Relaxed crystal structures

Rb2BaO2 (P21/c), relaxed in r2SCAN:
{"group": "P2_1/c", "cell": {"a": 9.852, "b": 7.408, "c": 7.103, "beta": 93.31}, "sites": [["Rb", "4e", 0.0121, 0.2531, 0.0112], ["Rb", "4e", 0.325, 0.6587, 0.4393], ["Ba", "4e", 0.3617, 0.1242, 0.3626], ["O", "4e", 0.1502, 0.5336, 0.7427], ["O", "4e", 0.4495, 0.0884, 0.7104]]}

Rb2BaO2 (Pbcn), relaxed in r2SCAN:
{"group": "Pbcn", "cell": {"a": 10.532, "b": 6.778, "c": 7.178}, "sites": [["Ba", "4c", 0, 0.0364, 0.25], ["Rb", "8d", 0.3449, 0.0869, 0.1071], ["O", "8d", 0.1077, 0.2056, 0.9658]]}

Ba4In6O13 (Iba2), relaxed in r2SCAN:
{"group": "Iba2", "cell": {"a": 11.88, "b": 21.009, "c": 5.822}, "sites": [["Ba", "8c", 0.1234, 0.3362, 0], ["Ba", "8c", 0.1313, 0.1559, 0.007], ["In", "8c", 0.1061, 0.4523, 0.5023], ["In", "8c", 0.124, 0.2471, 0.5014], ["In", "8c", 0.1284, 0.0368, 0.5635], ["O", "4a", 0, 0, 0.2895], ["O", "8c", 0.0035, 0.2404, 0.7581], ["O", "8c", 0.0774, 0.4545, 0.8696], ["O", "8c", 0.117, 0.3547, 0.4813], ["O", "8c", 0.1322, 0.1319, 0.4981], ["O", "8c", 0.2195, 0.0351, 0.8968], ["O", "8c", 0.2492, 0.2472, 0.2497]]}

Ba4In6O13 (Iba2), relaxed in HSEsol:
{"group": "Iba2", "cell": {"a": 11.768, "b": 20.735, "c": 5.763}, "sites": [["Ba", "8c", 0.1226, 0.3357, 0], ["Ba", "8c", 0.1331, 0.1564, 0.0069], ["In", "8c", 0.1061, 0.4522, 0.5035], ["In", "8c", 0.124, 0.2463, 0.5012], ["In", "8c", 0.1283, 0.0368, 0.5665], ["O", "4a", 0, 0, 0.2919], ["O", "8c", 0.0034, 0.2397, 0.7577], ["O", "8c", 0.0771, 0.4545, 0.8695], ["O", "8c", 0.1165, 0.3544, 0.4793], ["O", "8c", 0.1344, 0.132, 0.4983], ["O", "8c", 0.2195, 0.035, 0.8994], ["O", "8c", 0.2496, 0.2472, 0.2501]]}

BaBS3 (P1), relaxed in r2SCAN:
{"group": "P1", "cell": {"a": 4.429, "b": 6.696, "c": 9.45, "alpha": 70.37, "beta": 77.9, "gamma": 88.43}, "sites": [["Ba", "1a", 0, 0, 0], ["Ba", "1a", 0.2067, 0.6822, 0.5639], ["B", "1a", 0.2775, 0.3295, 0.2289], ["B", "1a", 0.5472, 0.5907, 0.8774], ["S", "1a", 0.3916, 0.5864, 0.0749], ["S", "1a", 0.4107, 0.0754, 0.2348], ["S", "1a", 0.5895, 0.3688, 0.809], ["S", "1a", 0.6307, 0.8641, 0.7521], ["S", "1a", 0.8176, 0.6431, 0.3412], ["S", "1a", 0.9926, 0.3415, 0.395]]}

BaBS3 (P21/c), relaxed in r2SCAN:
{"group": "P2_1/c", "cell": {"a": 8.069, "b": 8.373, "c": 8.054, "beta": 89.26}, "sites": [["Ba", "4e", 0.3396, 0.0296, 0.7418], ["B", "4e", 0.2276, -0.0147, 0.1809], ["S", "4e", 0.0323, 0.0709, 0.1033], ["S", "4e", 0.3375, 0.8277, 0.0782], ["S", "4e", 0.2987, 0.1015, 0.3542]]}
